Relaxed structures from a DFT study of these cases:
- a 2-atom Ti cluster on a free monolayer of MoS2, with one top S in 16 missing
- a single Ti adatom on a free monolayer of MoS2, with one top S in 16 missing
- a 3-atom Ti cluster on a free monolayer of MoS2, with one top S in 16 missing
- a 4-atom Ti cluster on a free monolayer of MoS2, with one top S in 16 missing
- a 5-atom Ti cluster on a free monolayer of MoS2, with one top S in 16 missing
- a 6-atom Ti cluster on a free monolayer of MoS2, with one top S in 16 missing

They can include metastable forms and reference structures, such as a clean host or a free molecule. Learned potentials proposed many of the starting structures, and made any amorphous part.

A slab (Mo16S31Ti6, net moment 2 μB), relaxed in r2SCAN+rVV10 with the first atom held:
53
Lattice="12.6927 0 0 -6.3464 10.9922 0 0 0 21.7" pbc="T T F"
S 1.587 0.916 2.052
S -3.102 8.983 2.021
S 6.369 9.047 2.003
S 4.782 0.808 2.1
S 7.985 0.788 2.126
S 11.151 0.835 2.09
S 6.368 3.538 2.125
S -1.516 6.258 2.112
S 1.627 6.268 2.135
S 4.786 6.303 2.13
S 7.946 6.283 2.098
S 0.049 9.034 2.091
S 3.176 8.988 2.072
S 9.568 3.508 2.158
S -0.009 3.581 2.193
S 3.187 3.566 2.151
Mo -4.735 10.004 3.474
Mo 7.983 4.445 3.637
Mo -3.12 7.15 3.59
Mo 6.367 7.301 3.643
Mo -1.549 9.938 3.615
Mo 4.802 9.951 3.562
Mo 9.581 1.645 3.701
Mo 0 1.713 3.686
Mo 3.195 1.712 3.672
Mo 6.384 1.685 3.665
Mo -1.622 4.503 3.713
Mo 1.607 4.482 3.727
Mo 4.788 4.474 3.688
Mo 0.06 7.219 3.669
Mo 3.205 7.21 3.684
Mo 1.631 9.938 3.662
S -3.264 9.045 5.114
S 1.572 0.724 5.216
S 7.959 0.75 5.23
S 4.785 0.757 5.198
S 3.205 3.537 5.249
S 6.364 3.533 5.224
S 7.877 6.322 5.205
S 3.286 9.04 5.201
S 0.027 9.056 5.214
S 11.225 0.655 5.288
S -0.032 3.579 5.303
S 1.625 6.318 5.257
S 4.835 6.345 5.251
S -1.491 6.411 5.39
S 9.544 3.372 5.468
Ti 6.534 9.596 5.58
Ti 7.997 4.576 6.716
Ti -3.328 7.214 6.685
Ti -1.922 4.717 6.864
Ti 6.553 7.048 6.944
Ti 8.862 5.81 8.736

A slab (Mo16S31Ti6, net moment 2 μB), relaxed in r2SCAN+rVV10 with the first atom held:
53
Lattice="12.6927 0 0 -6.3464 10.9922 0 0 0 21.7" pbc="T T F"
S 1.587 0.916 2.052
S 8.036 6.261 1.782
S 6.337 3.532 1.928
S -3.132 9.108 1.931
S 6.371 9.101 1.905
S 4.66 0.782 2.014
S 8.04 0.782 1.973
S 9.647 3.536 1.986
S -1.503 6.291 1.983
S 4.74 6.276 1.951
S 3.206 9.077 2.026
S 11.149 0.834 2.088
S 0.086 3.579 2.114
S 3.249 3.598 2.143
S 1.6 6.3 2.056
S -0.003 9.077 2.069
Mo 6.499 7.206 3.32
Mo 6.364 1.653 3.398
Mo 7.983 4.454 3.377
Mo -3.187 7.214 3.378
Mo -4.745 9.958 3.473
Mo 9.517 1.762 3.591
Mo -1.554 4.504 3.565
Mo 4.938 4.522 3.602
Mo 0.03 7.229 3.606
Mo 3.182 7.263 3.56
Mo 4.835 9.937 3.578
Mo -1.625 9.967 3.613
Mo 1.615 9.978 3.591
Mo 0.008 1.738 3.657
Mo 3.203 1.752 3.654
Mo 1.66 4.54 3.678
S 4.942 6.549 4.984
S 1.574 0.717 5.142
S 7.898 0.838 5.126
S 4.839 0.879 5.138
S 0.001 9.072 5.145
S 3.26 9.065 5.147
S 11.117 0.772 5.168
S 0.018 3.595 5.221
S 3.381 3.664 5.237
S -1.677 6.332 5.169
S 1.636 6.374 5.189
S -3.41 8.875 5.156
S 8.971 3.592 5.438
Ti 6.807 8.524 5.411
Ti 8.518 6.016 5.505
Ti 6.704 2.986 5.652
Ti -1.888 4.455 6.495
Ti 5.43 5.017 6.675
S 7.117 6.697 7.389
Ti 7.978 4.481 7.625
S 6.078 3.145 8.001

A slab (Mo16S31Ti6, net moment 2 μB), relaxed in PBEsol with the first atom held:
53
Lattice="12.6927 0 0 -6.3464 10.9922 0 0 0 21.7" pbc="T T F"
S 1.587 0.916 2.052
S 4.676 6.386 1.905
S 8.066 6.413 1.918
S 11.133 0.923 2.02
S 3.191 3.649 1.998
S 6.358 3.638 1.997
S 0.025 3.714 2.014
S 9.554 3.682 2.019
S 1.58 6.453 2.034
S 6.383 9.192 1.976
S 4.791 0.892 2.072
S 7.955 0.905 2.079
S -1.549 6.423 2.087
S -3.144 9.182 2.091
S 0.025 9.182 2.115
S 3.181 9.188 2.054
Mo 6.36 7.253 3.325
Mo -0.011 1.895 3.526
Mo 4.778 4.596 3.528
Mo 7.919 4.622 3.519
Mo 3.207 1.858 3.58
Mo 6.37 1.858 3.604
Mo 9.561 1.875 3.558
Mo -1.563 4.549 3.573
Mo 1.647 4.608 3.557
Mo -3.171 7.338 3.594
Mo 0.04 7.339 3.638
Mo 3.202 7.343 3.557
Mo 4.828 10.046 3.56
Mo -4.793 10.059 3.595
Mo -1.569 10.088 3.657
Mo 1.636 10.083 3.651
S 4.841 6.48 5.045
S 11.148 0.894 5.126
S 1.579 0.981 5.148
S 3.227 3.698 5.112
S 6.353 3.715 5.099
S 1.653 6.417 5.133
S 7.869 6.488 5.072
S 4.773 0.954 5.161
S 8.004 0.966 5.174
S 0.137 3.738 5.249
S -1.57 6.369 5.173
S 3.323 9.142 5.19
S -3.278 9.164 5.207
S 0.034 9.168 5.196
S 9.386 3.775 5.251
Ti 6.369 8.481 5.589
Ti -0.149 1.847 6.614
Ti 9.816 2.008 6.622
Ti -1.603 4.284 6.62
Ti -5.05 10.248 6.67
Ti 5.009 10.237 6.688

A slab (Mo16S31Ti6, net moment 2 μB), relaxed in rev-vdW-DF2 with the first atom held:
53
Lattice="12.6927 0 0 -6.3464 10.9922 0 0 0 21.7" pbc="T T F"
S 1.587 0.916 2.052
S 4.688 6.389 1.894
S 8.059 6.413 1.909
S 11.138 0.923 2.024
S 3.191 3.648 1.991
S 6.364 3.641 1.986
S 0.026 3.71 2.015
S 9.56 3.678 2.02
S 1.585 6.448 2.025
S 3.191 9.188 2.044
S 6.385 9.189 1.971
S 4.793 0.897 2.06
S 7.963 0.911 2.07
S -1.548 6.42 2.078
S -3.144 9.182 2.079
S 0.03 9.182 2.099
Mo 6.361 7.258 3.346
Mo -0.008 1.895 3.55
Mo 4.783 4.596 3.536
Mo 7.922 4.622 3.532
Mo 3.212 1.858 3.593
Mo 6.374 1.859 3.612
Mo 9.564 1.873 3.581
Mo -1.56 4.549 3.593
Mo 1.649 4.606 3.574
Mo -3.171 7.339 3.6
Mo 0.045 7.339 3.642
Mo 3.208 7.342 3.564
Mo 4.835 10.041 3.582
Mo -4.792 10.053 3.612
Mo -1.564 10.089 3.66
Mo 1.639 10.084 3.655
S 3.235 3.699 5.145
S 6.353 3.715 5.13
S 4.837 6.475 5.081
S 7.88 6.485 5.109
S 11.153 0.891 5.173
S 1.589 0.975 5.187
S 4.78 0.951 5.19
S 7.997 0.958 5.208
S -1.568 6.384 5.203
S 1.657 6.423 5.163
S 3.314 9.139 5.223
S -3.259 9.163 5.237
S 0.038 9.168 5.221
S 0.143 3.746 5.299
S 9.386 3.778 5.295
Ti 6.378 8.482 5.625
Ti -0.142 1.847 6.681
Ti 9.816 2.008 6.693
Ti -1.607 4.291 6.69
Ti -5.044 10.246 6.744
Ti 5.007 10.228 6.761

A slab (Mo16S31Ti6, net moment 4 μB), relaxed in PBEsol with the first atom held:
53
Lattice="12.6927 0 0 -6.3464 10.9922 0 0 0 21.7" pbc="T T F"
S 1.587 0.916 2.052
S 7.964 6.302 2.03
S -3.075 9.057 2.019
S 6.341 9.088 2.048
S 4.753 0.83 2.146
S 7.913 0.794 2.144
S 11.141 0.815 2.146
S 0.006 3.592 2.108
S 3.188 3.592 2.13
S 6.354 3.559 2.112
S 9.493 3.571 2.078
S -1.537 6.347 2.085
S 4.696 6.327 2.08
S 1.607 6.315 2.174
S 0.055 9.078 2.173
S 3.227 9.071 2.21
Mo 6.361 7.224 3.527
Mo -4.702 9.994 3.486
Mo 0.057 1.769 3.63
Mo 3.125 1.77 3.635
Mo 9.485 1.766 3.644
Mo -1.629 4.517 3.617
Mo 7.927 4.511 3.645
Mo -3.167 7.238 3.59
Mo 6.342 1.76 3.69
Mo 1.595 4.446 3.665
Mo 4.803 4.517 3.653
Mo 0.003 7.226 3.7
Mo 3.21 7.214 3.716
Mo -1.589 9.976 3.676
Mo 1.626 10 3.737
Mo 4.887 9.977 3.705
S 4.69 0.838 5.231
S 7.939 0.86 5.244
S 11.093 0.918 5.214
S 6.366 3.601 5.217
S 9.501 3.599 5.186
S -1.628 6.324 5.187
S 4.855 6.383 5.206
S 7.918 6.406 5.182
S -3.218 9.035 5.169
S 0.004 9.069 5.24
S -0.128 3.621 5.281
S 3.3 3.568 5.332
S 1.592 6.251 5.276
S 3.308 9.066 5.282
S 1.381 0.414 5.419
Ti 7.065 8.774 5.625
Ti 2.823 1.735 6.645
Ti 0.037 1.823 6.718
Ti 1.585 4.122 6.698
Ti 5.138 10.13 6.674
Ti -5.25 10.63 7.642

A slab (Mo16S31Ti6, net moment 4 μB), relaxed in rev-vdW-DF2 with the first atom held:
53
Lattice="12.6927 0 0 -6.3464 10.9922 0 0 0 21.7" pbc="T T F"
S 1.587 0.916 2.052
S 7.963 6.31 2.018
S -3.089 9.066 2.013
S 6.345 9.097 2.039
S 4.749 0.839 2.138
S 7.916 0.804 2.133
S 11.143 0.821 2.146
S 0.006 3.594 2.109
S 3.186 3.596 2.131
S 6.35 3.567 2.102
S 9.499 3.574 2.071
S -1.539 6.348 2.077
S 4.703 6.331 2.067
S 1.603 6.319 2.162
S 0.05 9.084 2.16
S 3.226 9.081 2.195
Mo 6.361 7.236 3.539
Mo -4.709 10 3.513
Mo -1.629 4.521 3.635
Mo -3.17 7.243 3.599
Mo 0.061 1.77 3.652
Mo 3.123 1.774 3.657
Mo 6.342 1.768 3.699
Mo 9.485 1.771 3.659
Mo 1.595 4.454 3.683
Mo 4.804 4.526 3.668
Mo 7.926 4.516 3.652
Mo 0.001 7.233 3.709
Mo 3.21 7.221 3.715
Mo -1.593 9.983 3.683
Mo 1.621 10.007 3.742
Mo 4.89 9.976 3.719
S 6.368 3.607 5.248
S 9.496 3.606 5.22
S -1.629 6.333 5.219
S 4.852 6.399 5.238
S 7.919 6.406 5.213
S -3.212 9.034 5.206
S 4.699 0.839 5.266
S 7.935 0.863 5.274
S 11.086 0.913 5.255
S -0.125 3.63 5.324
S 1.596 6.273 5.306
S 0.001 9.077 5.268
S 3.293 9.067 5.308
S 3.3 3.579 5.373
S 1.386 0.424 5.471
Ti 7.045 8.777 5.661
Ti 2.83 1.741 6.72
Ti 5.117 10.121 6.744
Ti 0.031 1.826 6.787
Ti 1.588 4.133 6.772
Ti -5.261 10.617 7.721
